Relaxed structures from a DFT study of interstitial C at the Σ9 (114)[1-10] symmetric tilt grain boundary in bcc Mo; one C atom per 0.21 nm² of boundary, pulled along its normal at 0 K with the lateral lattice held, 36-site bicrystal 4.5 Å across at its narrowest with boundaries 14 Å apart

They can include metastable forms, forms that only their symmetry keeps from distorting, and reference structures, such as a clean host or a free molecule. Many lattices were held, and may come from another functional. Learned potentials proposed many of the starting structures, and made any amorphous part.

A periodic cell (2 C and 36 Mo atoms), relaxed in RPBE with the lattice held, which leaves a tensile stress of 28.2 GPa along z:
38
Lattice="4.4933 0 0 -2.2466 4.7659 0 0 0 30.8259" pbc="T T T"
Mo 1.119 1.059 0.115
C 3.365 1.195 0.114
Mo 1.118 3.789 0.113
Mo -1.129 2.935 1.594
Mo 3.364 0.392 2.5
Mo 1.118 2.507 3.315
Mo -1.128 4.677 4.138
Mo 3.365 2.031 4.958
Mo 1.118 4.183 5.762
Mo 1.119 1.548 6.606
Mo -1.127 3.699 7.389
Mo 3.364 1.061 8.25
Mo 1.118 3.213 9.033
Mo 1.119 0.578 9.877
Mo -1.127 2.73 10.681
Mo 3.365 0.084 11.502
Mo 1.12 2.254 12.324
Mo -1.127 4.369 13.139
Mo 3.366 1.827 14.046
Mo 1.119 0.973 15.526
C -1.127 3.566 15.529
Mo 1.12 3.703 15.531
Mo 3.367 1.826 17.008
Mo -1.127 4.37 17.914
Mo 1.12 2.255 18.728
Mo 3.366 0.085 19.551
Mo -1.127 2.731 20.371
Mo 1.12 0.578 21.175
Mo 1.12 3.213 22.019
Mo 3.365 1.062 22.802
Mo -1.127 3.7 23.664
Mo 1.119 1.549 24.446
Mo 1.119 4.184 25.29
Mo 3.365 2.031 26.093
Mo -1.127 4.677 26.914
Mo 1.118 2.507 27.737
Mo 3.365 0.392 28.552
Mo -1.128 2.935 29.458

A periodic cell (2 C and 36 Mo atoms), relaxed in RPBE with the lattice held, which leaves a tensile stress of 31.8 GPa along z:
38
Lattice="4.4933 0 0 -2.2466 4.7659 0 0 0 31.6516" pbc="T T T"
Mo 1.118 1.021 0.114
C 3.364 1.147 0.115
Mo 1.118 3.749 0.115
Mo -1.129 2.872 1.614
Mo 3.365 0.333 2.578
Mo 1.118 2.461 3.416
Mo -1.128 4.64 4.257
Mo 3.365 1.999 5.104
Mo 1.118 4.162 5.923
Mo 1.118 1.533 6.788
Mo -1.127 3.695 7.588
Mo 3.364 1.061 8.47
Mo 1.118 3.223 9.27
Mo 1.118 0.594 10.137
Mo -1.128 2.758 10.954
Mo 3.364 0.117 11.803
Mo 1.119 2.296 12.644
Mo -1.128 4.424 13.48
Mo 3.364 1.886 14.442
Mo 1.116 1.01 15.942
C -1.13 3.612 15.946
Mo 1.117 3.739 15.944
Mo 3.363 1.885 17.446
Mo -1.13 4.424 18.404
Mo 1.118 2.297 19.243
Mo 3.363 0.117 20.082
Mo -1.13 2.76 20.93
Mo 1.117 0.595 21.748
Mo 1.116 3.225 22.614
Mo 3.362 1.062 23.414
Mo -1.129 3.697 24.295
Mo 1.117 1.536 25.096
Mo 1.117 4.165 25.962
Mo 3.364 2 26.777
Mo -1.129 4.643 27.628
Mo 1.117 2.463 28.467
Mo 3.364 0.337 29.305
Mo -1.129 2.873 30.261

A periodic cell (2 C and 36 Mo atoms), relaxed in RPBE with the lattice held, which leaves a tensile stress of 33.9 GPa along z:
38
Lattice="4.4933 0 0 -2.2466 4.7659 0 0 0 32.4772" pbc="T T T"
Mo 1.126 0.989 0.111
C 3.372 1.103 0.109
Mo 1.126 3.712 0.117
Mo -1.121 2.815 1.629
Mo 3.371 0.281 2.667
Mo 1.124 2.422 3.519
Mo -1.123 4.612 4.366
Mo 3.371 1.969 5.255
Mo 1.125 4.146 6.082
Mo 1.125 1.521 6.972
Mo -1.121 3.697 7.785
Mo 3.371 1.065 8.693
Mo 1.125 3.24 9.509
Mo 1.125 0.615 10.4
Mo -1.12 2.792 11.224
Mo 3.373 0.149 12.112
Mo 1.127 2.342 12.958
Mo -1.121 4.478 13.817
Mo 3.372 1.944 14.837
C -1.121 3.661 16.336
Mo 1.126 3.777 16.341
Mo 1.125 1.052 16.356
Mo 3.373 1.95 17.862
Mo -1.12 4.486 18.904
Mo 1.127 2.344 19.752
Mo 3.374 0.155 20.601
Mo -1.119 2.797 21.489
Mo 1.127 0.62 22.316
Mo 1.126 3.244 23.204
Mo 3.372 1.07 24.021
Mo -1.12 3.7 24.926
Mo 1.126 1.525 25.743
Mo 1.126 4.149 26.631
Mo 3.372 1.972 27.459
Mo -1.121 4.614 28.346
Mo 1.125 2.425 29.194
Mo 3.372 0.284 30.048
Mo -1.121 2.819 31.083

A periodic cell (36 Mo atoms), relaxed in r2SCAN with the lattice held, which leaves a tensile stress of 0.1 GPa along z:
36
Lattice="4.4621 0 0 -2.2311 4.7328 0 0 0 27.332" pbc="T T T"
Mo 1.113 3.697 0.092
Mo 1.114 1.061 0.291
Mo -1.118 3.185 1.474
Mo 3.344 0.62 2.099
Mo 1.113 2.662 2.874
Mo 1.113 0.058 3.569
Mo 3.343 2.131 4.364
Mo 1.113 4.258 5.068
Mo 1.113 1.626 5.831
Mo -1.119 3.742 6.546
Mo 3.343 1.093 7.342
Mo 1.112 3.211 8.053
Mo 1.113 0.582 8.807
Mo -1.118 2.707 9.525
Mo 3.344 0.042 10.314
Mo 1.114 2.17 11.024
Mo -1.118 4.202 11.74
Mo 3.343 1.648 12.411
Mo 1.112 1.037 13.758
Mo 1.109 3.673 13.957
Mo 3.343 1.549 15.14
Mo -1.12 4.114 15.765
Mo 1.112 2.072 16.541
Mo 1.112 4.676 17.235
Mo -1.119 2.603 18.03
Mo 1.112 0.476 18.734
Mo 1.112 3.107 19.497
Mo 3.344 0.992 20.212
Mo -1.119 3.641 21.009
Mo 1.112 1.523 21.719
Mo 1.112 4.151 22.473
Mo 3.343 2.026 23.19
Mo -1.119 4.692 23.98
Mo 1.111 2.564 24.69
Mo 3.342 0.532 25.406
Mo -1.118 3.085 26.077

A periodic cell (36 Mo atoms), relaxed in r2SCAN with the lattice held, which leaves a tensile stress of 9.8 GPa along z:
36
Lattice="4.4621 0 0 -2.2311 4.7328 0 0 0 28.152" pbc="T T T"
Mo 1.112 3.673 0.078
Mo 1.111 1.057 0.461
Mo -1.119 3.182 1.526
Mo 3.344 0.607 2.19
Mo 1.113 2.672 2.976
Mo 1.113 0.061 3.697
Mo 3.344 2.145 4.502
Mo 1.113 4.272 5.223
Mo 1.113 1.645 6.004
Mo -1.119 3.763 6.737
Mo 3.344 1.12 7.551
Mo 1.113 3.239 8.276
Mo 1.113 0.617 9.041
Mo -1.118 2.747 9.789
Mo 3.345 0.087 10.586
Mo 1.115 2.201 11.334
Mo -1.116 4.256 12.024
Mo 3.345 1.683 12.759
Mo 1.114 1.053 14.154
Mo 1.113 3.668 14.54
Mo 3.344 1.543 15.602
Mo -1.119 4.118 16.266
Mo 1.112 2.053 17.052
Mo 1.112 4.665 17.774
Mo -1.119 2.58 18.578
Mo 1.112 0.453 19.3
Mo 1.112 3.081 20.08
Mo 3.344 0.963 20.814
Mo -1.119 3.606 21.627
Mo 1.112 1.487 22.353
Mo 1.112 4.109 23.117
Mo 3.342 1.98 23.866
Mo -1.12 4.64 24.662
Mo 1.11 2.525 25.41
Mo 3.341 0.471 26.101
Mo -1.12 3.043 26.835

A periodic cell (36 Mo atoms), relaxed in r2SCAN with the lattice held, which leaves a tensile stress of 17.9 GPa along z:
36
Lattice="4.4621 0 0 -2.2311 4.7328 0 0 0 28.9719" pbc="T T T"
Mo 1.111 3.637 0.075
Mo 1.113 1.056 0.601
Mo -1.118 3.165 1.584
Mo 3.345 0.589 2.286
Mo 1.115 2.669 3.079
Mo 1.115 0.056 3.83
Mo 3.347 2.153 4.641
Mo 1.115 4.281 5.381
Mo 1.116 1.656 6.176
Mo -1.116 3.777 6.929
Mo 3.347 1.139 7.757
Mo 1.115 3.263 8.498
Mo 1.116 0.646 9.276
Mo -1.115 2.781 10.049
Mo 3.348 0.125 10.859
Mo 1.118 2.233 11.632
Mo -1.113 4.313 12.318
Mo 3.349 1.732 13.101
Mo 1.117 1.101 14.56
Mo 1.116 3.681 15.087
Mo 3.346 1.572 16.07
Mo -1.117 4.148 16.772
Mo 1.114 2.068 17.565
Mo 1.114 4.681 18.316
Mo -1.118 2.584 19.128
Mo 1.113 0.456 19.868
Mo 1.112 3.082 20.663
Mo 3.343 0.961 21.415
Mo -1.119 3.599 22.243
Mo 1.113 1.475 22.985
Mo 1.112 4.092 23.762
Mo 3.342 1.957 24.536
Mo -1.12 4.612 25.346
Mo 1.11 2.506 26.119
Mo 3.34 0.425 26.804
Mo -1.121 3.007 27.587

A periodic cell (36 Mo atoms), relaxed in r2SCAN with the lattice held, which leaves a tensile stress of 23.9 GPa along z:
36
Lattice="4.4621 0 0 -2.2311 4.7328 0 0 0 29.7919" pbc="T T T"
Mo 1.111 3.567 0.077
Mo 1.113 1.043 0.75
Mo -1.117 3.137 1.643
Mo 3.347 0.563 2.385
Mo 1.116 2.653 3.189
Mo 1.116 0.045 3.974
Mo 3.348 2.156 4.784
Mo 1.117 4.285 5.542
Mo 1.118 1.661 6.351
Mo -1.113 3.785 7.122
Mo 3.349 1.153 7.958
Mo 1.118 3.281 8.714
Mo 1.119 0.669 9.506
Mo -1.112 2.809 10.301
Mo 3.351 0.159 11.128
Mo 1.121 2.268 11.916
Mo -1.109 4.373 12.606
Mo 3.351 1.799 13.434
Mo 1.121 1.172 14.972
Mo 1.119 3.696 15.644
Mo 3.349 1.603 16.539
Mo -1.115 4.176 17.281
Mo 1.116 2.086 18.083
Mo 1.116 4.695 18.869
Mo -1.116 2.584 19.679
Mo 1.114 0.456 20.437
Mo 1.114 3.079 21.245
Mo 3.345 0.956 22.016
Mo -1.118 3.587 22.853
Mo 1.114 1.46 23.61
Mo 1.113 4.071 24.4
Mo 3.343 1.931 25.195
Mo -1.119 4.581 26.023
Mo 1.111 2.473 26.812
Mo 3.34 0.368 27.5
Mo -1.12 2.94 28.329

A periodic cell (36 Mo atoms), relaxed in r2SCAN with the lattice held, which leaves a tensile stress of 27.4 GPa along z:
36
Lattice="4.4621 0 0 -2.2311 4.7328 0 0 0 30.6119" pbc="T T T"
Mo 1.116 3.472 0.114
Mo 1.117 1.051 0.959
Mo -1.113 3.114 1.705
Mo 3.35 0.534 2.511
Mo 1.119 2.627 3.314
Mo 1.119 0.022 4.142
Mo 3.351 2.152 4.93
Mo 1.12 4.278 5.714
Mo 1.12 1.659 6.522
Mo -1.11 3.782 7.318
Mo 3.352 1.159 8.146
Mo 1.121 3.287 8.925
Mo 1.121 0.685 9.717
Mo -1.11 2.824 10.53
Mo 3.353 0.18 11.372
Mo 1.122 2.298 12.174
Mo -1.106 4.414 12.853
Mo 3.353 1.887 13.721
Mo 1.123 1.264 15.423
Mo 1.123 3.681 16.273
Mo 3.353 1.62 17.012
Mo -1.111 4.2 17.821
Mo 1.121 2.106 18.623
Mo 1.121 4.712 19.453
Mo -1.111 2.58 20.239
Mo 1.12 0.456 21.024
Mo 1.12 3.074 21.832
Mo 3.351 0.952 22.628
Mo -1.112 3.575 23.456
Mo 1.119 1.447 24.235
Mo 1.119 4.049 25.026
Mo 3.35 1.909 25.84
Mo -1.113 4.553 26.681
Mo 1.118 2.436 27.483
Mo 3.346 0.319 28.164
Mo -1.112 2.848 29.031

A periodic cell (36 Mo atoms), relaxed in PBEsol with the lattice held, which leaves a tensile stress of 0.3 GPa along z:
36
Lattice="4.4291 0 0 -2.2146 4.6978 0 0 0 27.1301" pbc="T T T"
Mo 1.107 3.689 0.089
Mo 1.111 1.055 0.229
Mo -1.107 3.141 1.453
Mo 3.323 0.598 2.095
Mo 1.109 2.618 2.834
Mo 1.109 0.034 3.539
Mo 3.324 2.096 4.321
Mo 1.109 4.204 5.026
Mo 1.109 1.595 5.779
Mo -1.106 3.693 6.492
Mo 3.323 1.065 7.278
Mo 1.109 3.165 7.99
Mo 1.109 0.559 8.736
Mo -1.105 2.665 9.45
Mo 3.323 0.028 10.224
Mo 1.11 2.14 10.947
Mo -1.106 4.149 11.644
Mo 3.322 1.608 12.317
Mo 1.108 1.001 13.655
Mo 1.103 3.635 13.793
Mo 3.321 1.55 15.018
Mo -1.109 4.093 15.66
Mo 1.106 2.073 16.399
Mo 1.105 4.657 17.105
Mo -1.109 2.594 17.887
Mo 1.105 0.487 18.592
Mo 1.105 3.095 19.344
Mo 3.321 0.997 20.057
Mo -1.109 3.625 20.843
Mo 1.105 1.526 21.555
Mo 1.105 4.132 22.302
Mo 3.319 2.026 23.015
Mo -1.11 4.663 23.789
Mo 1.104 2.551 24.512
Mo 3.319 0.542 25.209
Mo -1.108 3.083 25.882

A periodic cell (36 Mo atoms), relaxed in PBEsol with the lattice held, which leaves a tensile stress of 10.3 GPa along z:
36
Lattice="4.4291 0 0 -2.2146 4.6978 0 0 0 27.944" pbc="T T T"
Mo 1.1 3.669 0.073
Mo 1.101 1.056 0.429
Mo -1.115 3.154 1.503
Mo 3.315 0.599 2.177
Mo 1.101 2.645 2.938
Mo 1.101 0.052 3.664
Mo 3.315 2.125 4.457
Mo 1.101 4.234 5.18
Mo 1.101 1.628 5.951
Mo -1.114 3.728 6.682
Mo 3.315 1.106 7.485
Mo 1.1 3.208 8.213
Mo 1.101 0.607 8.97
Mo -1.114 2.718 9.716
Mo 3.315 0.084 10.494
Mo 1.102 2.181 11.256
Mo -1.113 4.212 11.929
Mo 3.314 1.652 12.665
Mo 1.099 1.023 14.045
Mo 1.097 3.636 14.393
Mo 3.313 1.54 15.474
Mo -1.117 4.094 16.148
Mo 1.098 2.048 16.908
Mo 1.098 4.642 17.635
Mo -1.117 2.569 18.428
Mo 1.098 0.46 19.151
Mo 1.097 3.065 19.922
Mo 3.313 0.965 20.653
Mo -1.116 3.587 21.456
Mo 1.098 1.485 22.184
Mo 1.098 4.086 22.941
Mo 3.312 1.974 23.687
Mo -1.117 4.608 24.465
Mo 1.097 2.511 25.227
Mo 3.312 0.48 25.9
Mo -1.116 3.04 26.637

A periodic cell (36 Mo atoms), relaxed in PBEsol with the lattice held, which leaves a tensile stress of 18.6 GPa along z:
36
Lattice="4.4291 0 0 -2.2146 4.6978 0 0 0 28.7579" pbc="T T T"
Mo 1.098 3.626 0.071
Mo 1.099 1.041 0.564
Mo -1.116 3.13 1.561
Mo 3.314 0.572 2.27
Mo 1.1 2.635 3.043
Mo 1.1 0.039 3.795
Mo 3.315 2.122 4.597
Mo 1.101 4.232 5.339
Mo 1.101 1.628 6.125
Mo -1.114 3.731 6.875
Mo 3.315 1.114 7.693
Mo 1.1 3.22 8.437
Mo 1.101 0.625 9.208
Mo -1.113 2.741 9.979
Mo 3.316 0.109 10.77
Mo 1.102 2.198 11.556
Mo -1.111 4.257 12.231
Mo 3.316 1.688 13.011
Mo 1.101 1.059 14.45
Mo 1.1 3.644 14.941
Mo 3.315 1.556 15.94
Mo -1.116 4.113 16.649
Mo 1.098 2.051 17.422
Mo 1.098 4.647 18.174
Mo -1.117 2.564 18.976
Mo 1.098 0.454 19.718
Mo 1.097 3.057 20.505
Mo 3.312 0.954 21.254
Mo -1.117 3.571 22.073
Mo 1.098 1.465 22.815
Mo 1.097 4.061 23.587
Mo 3.312 1.945 24.358
Mo -1.118 4.576 25.149
Mo 1.096 2.488 25.935
Mo 3.31 0.429 26.61
Mo -1.117 2.998 27.39

A periodic cell (36 Mo atoms), relaxed in PBEsol with the lattice held, which leaves a tensile stress of 24.9 GPa along z:
36
Lattice="4.4291 0 0 -2.2146 4.6978 0 0 0 29.5718" pbc="T T T"
Mo 1.094 3.559 0.069
Mo 1.096 1.018 0.699
Mo -1.119 3.099 1.617
Mo 3.311 0.542 2.361
Mo 1.098 2.616 3.148
Mo 1.097 0.024 3.929
Mo 3.313 2.118 4.736
Mo 1.099 4.229 5.495
Mo 1.099 1.626 6.295
Mo -1.115 3.733 7.063
Mo 3.314 1.12 7.893
Mo 1.1 3.231 8.65
Mo 1.1 0.64 9.438
Mo -1.114 2.759 10.228
Mo 3.316 0.131 11.037
Mo 1.102 2.22 11.837
Mo -1.111 4.307 12.525
Mo 3.317 1.743 13.344
Mo 1.102 1.119 14.856
Mo 1.1 3.659 15.484
Mo 3.315 1.579 16.403
Mo -1.116 4.136 17.147
Mo 1.098 2.062 17.934
Mo 1.098 4.655 18.715
Mo -1.117 2.56 19.522
Mo 1.097 0.45 20.28
Mo 1.097 3.053 21.081
Mo 3.311 0.946 21.848
Mo -1.118 3.559 22.679
Mo 1.097 1.448 23.435
Mo 1.096 4.039 24.224
Mo 3.31 1.92 25.013
Mo -1.12 4.548 25.823
Mo 1.094 2.459 26.622
Mo 3.307 0.372 27.31
Mo -1.121 2.936 28.129

A periodic cell (36 Mo atoms), relaxed in PBEsol with the lattice held, which leaves a tensile stress of 29.0 GPa along z:
36
Lattice="4.4291 0 0 -2.2146 4.6978 0 0 0 30.3857" pbc="T T T"
Mo 1.096 3.473 0.088
Mo 1.096 1.013 0.872
Mo -1.117 3.078 1.678
Mo 3.314 0.517 2.471
Mo 1.1 2.598 3.267
Mo 1.099 0.009 4.082
Mo 3.315 2.119 4.88
Mo 1.101 4.228 5.659
Mo 1.101 1.628 6.465
Mo -1.114 3.735 7.254
Mo 3.316 1.129 8.085
Mo 1.101 3.242 8.857
Mo 1.102 0.658 9.656
Mo -1.113 2.778 10.46
Mo 3.317 0.154 11.29
Mo 1.103 2.252 12.099
Mo -1.109 4.361 12.795
Mo 3.317 1.824 13.652
Mo 1.103 1.208 15.282
Mo 1.102 3.666 16.067
Mo 3.316 1.602 16.872
Mo -1.114 4.164 17.666
Mo 1.1 2.084 18.461
Mo 1.101 4.672 19.277
Mo -1.114 2.562 20.075
Mo 1.1 0.453 20.854
Mo 1.1 3.053 21.66
Mo 3.314 0.946 22.449
Mo -1.116 3.552 23.279
Mo 1.099 1.439 24.052
Mo 1.099 4.023 24.851
Mo 3.313 1.902 25.655
Mo -1.117 4.526 26.484
Mo 1.097 2.429 27.293
Mo 3.31 0.319 27.99
Mo -1.116 2.857 28.846

A periodic cell (36 Mo atoms), relaxed in PBEsol with the lattice held, which leaves a tensile stress of 29.7 GPa along z:
36
Lattice="4.4291 0 0 -2.2146 4.6978 0 0 0 30.7926" pbc="T T T"
Mo 1.099 3.416 0.159
Mo 1.098 1.017 1.013
Mo -1.115 3.065 1.728
Mo 3.315 0.497 2.559
Mo 1.101 2.576 3.357
Mo -1.114 4.686 4.187
Mo 3.316 2.108 4.972
Mo 1.102 4.215 5.763
Mo 1.102 1.616 6.566
Mo -1.112 3.722 7.363
Mo 3.317 1.12 8.184
Mo 1.103 3.231 8.97
Mo 1.103 0.651 9.764
Mo -1.111 2.77 10.573
Mo 3.319 0.147 11.407
Mo 1.105 2.25 12.222
Mo -1.108 4.355 12.906
Mo 3.319 1.855 13.768
Mo 1.105 1.267 15.545
Mo 1.105 3.671 16.395
Mo 3.32 1.622 17.119
Mo -1.111 4.19 17.946
Mo 1.103 2.11 18.744
Mo 3.318 0 19.573
Mo -1.113 2.579 20.359
Mo 1.102 0.473 21.15
Mo 1.102 3.071 21.953
Mo 3.316 0.965 22.749
Mo -1.114 3.568 23.571
Mo 1.1 1.458 24.357
Mo 1.1 4.037 25.15
Mo 3.315 1.919 25.96
Mo -1.115 4.542 26.794
Mo 1.099 2.439 27.609
Mo 3.312 0.337 28.291
Mo -1.115 2.832 29.153

A periodic cell (36 Mo atoms), relaxed in RPBE with the lattice held, which leaves a compressive stress of 0.2 GPa along z:
36
Lattice="4.4933 0 0 -2.2466 4.7659 0 0 0 27.5231" pbc="T T T"
Mo 1.122 3.732 0.087
Mo 1.126 1.073 0.296
Mo -1.124 3.2 1.48
Mo 3.369 0.615 2.12
Mo 1.122 2.668 2.886
Mo 1.123 0.047 3.593
Mo 3.369 2.137 4.391
Mo 1.123 4.277 5.1
Mo 1.123 1.629 5.867
Mo -1.125 3.757 6.587
Mo 3.369 1.091 7.387
Mo 1.123 3.221 8.103
Mo 1.123 0.576 8.861
Mo -1.123 2.714 9.584
Mo 3.37 0.033 10.374
Mo 1.124 2.176 11.1
Mo -1.123 4.216 11.806
Mo 3.369 1.639 12.492
Mo 1.122 1.021 13.849
Mo 1.12 3.679 14.055
Mo 3.368 1.553 15.241
Mo -1.125 4.138 15.882
Mo 1.122 2.086 16.648
Mo 1.121 4.707 17.355
Mo -1.125 2.617 18.152
Mo 1.121 0.477 18.862
Mo 1.121 3.125 19.629
Mo 3.369 0.996 20.348
Mo -1.125 3.663 21.148
Mo 1.121 1.532 21.865
Mo 1.121 4.177 22.623
Mo 3.367 2.038 23.346
Mo -1.126 4.719 24.136
Mo 1.12 2.576 24.861
Mo 3.367 0.536 25.568
Mo -1.125 3.114 26.253

A periodic cell (36 Mo atoms), relaxed in RPBE with the lattice held, which leaves a tensile stress of 8.7 GPa along z:
36
Lattice="4.4933 0 0 -2.2466 4.7659 0 0 0 28.3488" pbc="T T T"
Mo 1.119 3.711 0.077
Mo 1.12 1.077 0.46
Mo -1.127 3.2 1.532
Mo 3.367 0.606 2.21
Mo 1.12 2.681 2.989
Mo 1.12 0.051 3.721
Mo 3.367 2.153 4.528
Mo 1.12 4.293 5.257
Mo 1.121 1.648 6.041
Mo -1.127 3.779 6.78
Mo 3.367 1.118 7.596
Mo 1.12 3.25 8.329
Mo 1.12 0.611 9.098
Mo -1.126 2.754 9.853
Mo 3.368 0.078 10.649
Mo 1.122 2.205 11.412
Mo -1.125 4.27 12.098
Mo 3.368 1.673 12.843
Mo 1.12 1.04 14.25
Mo 1.119 3.674 14.64
Mo 3.367 1.551 15.707
Mo -1.127 4.145 16.385
Mo 1.119 2.07 17.163
Mo 1.119 4.7 17.896
Mo -1.128 2.598 18.703
Mo 1.119 0.458 19.432
Mo 1.119 3.103 20.216
Mo 3.366 0.972 20.955
Mo -1.127 3.633 21.772
Mo 1.119 1.5 22.505
Mo 1.119 4.14 23.274
Mo 3.365 1.997 24.028
Mo -1.129 4.673 24.825
Mo 1.117 2.546 25.587
Mo 3.364 0.482 26.274
Mo -1.128 3.077 27.019

A periodic cell (36 Mo atoms), relaxed in RPBE with the lattice held, which leaves a tensile stress of 16.1 GPa along z:
36
Lattice="4.4933 0 0 -2.2466 4.7659 0 0 0 29.1745" pbc="T T T"
Mo 1.121 3.667 0.072
Mo 1.12 1.067 0.594
Mo -1.124 3.178 1.589
Mo 3.371 0.583 2.301
Mo 1.124 2.673 3.091
Mo 1.124 0.041 3.851
Mo 3.372 2.154 4.666
Mo 1.125 4.295 5.414
Mo 1.126 1.652 6.214
Mo -1.122 3.787 6.97
Mo 3.372 1.13 7.804
Mo 1.125 3.267 8.552
Mo 1.126 0.632 9.336
Mo -1.121 2.78 10.114
Mo 3.373 0.106 10.925
Mo 1.127 2.226 11.711
Mo -1.118 4.316 12.397
Mo 3.373 1.713 13.189
Mo 1.126 1.077 14.66
Mo 1.125 3.676 15.185
Mo 3.372 1.566 16.176
Mo -1.122 4.162 16.89
Mo 1.124 2.072 17.679
Mo 1.124 4.704 18.44
Mo -1.124 2.591 19.254
Mo 1.123 0.45 20.002
Mo 1.122 3.093 20.802
Mo 3.369 0.958 21.559
Mo -1.125 3.615 22.391
Mo 1.122 1.478 23.141
Mo 1.122 4.112 23.923
Mo 3.368 1.965 24.702
Mo -1.126 4.638 25.513
Mo 1.12 2.519 26.299
Mo 3.366 0.428 26.985
Mo -1.126 3.032 27.776

A periodic cell (36 Mo atoms), relaxed in RPBE with the lattice held, which leaves a tensile stress of 21.7 GPa along z:
36
Lattice="4.4933 0 0 -2.2466 4.7659 0 0 0 30.0002" pbc="T T T"
Mo 1.117 3.601 0.079
Mo 1.119 1.056 0.744
Mo -1.127 3.151 1.651
Mo 3.368 0.558 2.403
Mo 1.122 2.658 3.205
Mo 1.122 0.028 3.997
Mo 3.37 2.154 4.813
Mo 1.123 4.296 5.579
Mo 1.124 1.654 6.391
Mo -1.123 3.791 7.167
Mo 3.371 1.139 8.01
Mo 1.124 3.281 8.774
Mo 1.125 0.652 9.571
Mo -1.121 2.803 10.37
Mo 3.373 0.133 11.2
Mo 1.127 2.254 11.999
Mo -1.119 4.37 12.693
Mo 3.373 1.776 13.526
Mo 1.127 1.145 15.08
Mo 1.124 3.69 15.743
Mo 3.37 1.595 16.651
Mo -1.125 4.189 17.403
Mo 1.121 2.089 18.205
Mo 1.122 4.719 18.996
Mo -1.126 2.593 19.813
Mo 1.121 0.451 20.578
Mo 1.12 3.094 21.391
Mo 3.367 0.956 22.167
Mo -1.127 3.608 23.011
Mo 1.12 1.466 23.774
Mo 1.12 4.095 24.572
Mo 3.366 1.945 25.37
Mo -1.128 4.614 26.201
Mo 1.118 2.493 27
Mo 3.363 0.377 27.694
Mo -1.129 2.971 28.527

A periodic cell (36 Mo atoms), relaxed in RPBE with the lattice held, which leaves a tensile stress of 24.8 GPa along z:
36
Lattice="4.4933 0 0 -2.2466 4.7659 0 0 0 30.8259" pbc="T T T"
Mo 1.117 3.515 0.121
Mo 1.117 1.067 0.943
Mo -1.13 3.134 1.715
Mo 3.365 0.535 2.525
Mo 1.119 2.639 3.329
Mo 1.118 0.011 4.16
Mo 3.366 2.155 4.959
Mo 1.119 4.294 5.749
Mo 1.12 1.655 6.562
Mo -1.127 3.791 7.36
Mo 3.367 1.148 8.197
Mo 1.12 3.29 8.982
Mo 1.121 0.669 9.783
Mo -1.126 2.819 10.597
Mo 3.368 0.152 11.444
Mo 1.122 2.283 12.255
Mo -1.123 4.408 12.942
Mo 3.368 1.863 13.81
Mo 1.123 1.242 15.541
Mo 1.122 3.686 16.367
Mo 3.369 1.621 17.13
Mo -1.126 4.22 17.943
Mo 1.121 2.116 18.748
Mo 1.121 4.743 19.58
Mo -1.127 2.598 20.376
Mo 1.12 0.46 21.169
Mo 1.12 3.098 21.981
Mo 3.366 0.962 22.78
Mo -1.127 3.605 23.615
Mo 1.119 1.463 24.401
Mo 1.119 4.083 25.202
Mo 3.366 1.933 26.017
Mo -1.128 4.599 26.862
Mo 1.118 2.469 27.673
Mo 3.363 0.342 28.363
Mo -1.128 2.892 29.23

A periodic cell (36 Mo atoms), relaxed in RPBE with the lattice held, which leaves a tensile stress of 24.7 GPa along z:
36
Lattice="4.4933 0 0 -2.2466 4.7659 0 0 0 31.0323" pbc="T T T"
Mo 1.117 3.469 0.178
Mo 1.115 1.051 1.025
Mo -1.131 3.106 1.74
Mo 3.364 0.501 2.571
Mo 1.118 2.603 3.378
Mo -1.129 4.742 4.212
Mo 3.365 2.126 5.002
Mo 1.119 4.261 5.801
Mo 1.119 1.625 6.609
Mo -1.127 3.759 7.409
Mo 3.366 1.117 8.237
Mo 1.12 3.256 9.032
Mo 1.12 0.639 9.826
Mo -1.126 2.787 10.641
Mo 3.368 0.12 11.487
Mo 1.122 2.253 12.304
Mo -1.123 4.368 12.976
Mo 3.368 1.855 13.842
Mo 1.123 1.277 15.698
Mo 1.126 3.693 16.548
Mo 3.371 1.638 17.258
Mo -1.123 4.244 18.091
Mo 1.123 2.142 18.899
Mo 3.37 0.002 19.733
Mo -1.124 2.618 20.522
Mo 1.122 0.482 21.321
Mo 1.123 3.118 22.13
Mo 3.368 0.984 22.93
Mo -1.125 3.625 23.759
Mo 1.121 1.486 24.552
Mo 1.121 4.103 25.347
Mo 3.368 1.954 26.162
Mo -1.127 4.621 27.008
Mo 1.12 2.488 27.824
Mo 3.365 0.372 28.499
Mo -1.126 2.887 29.364
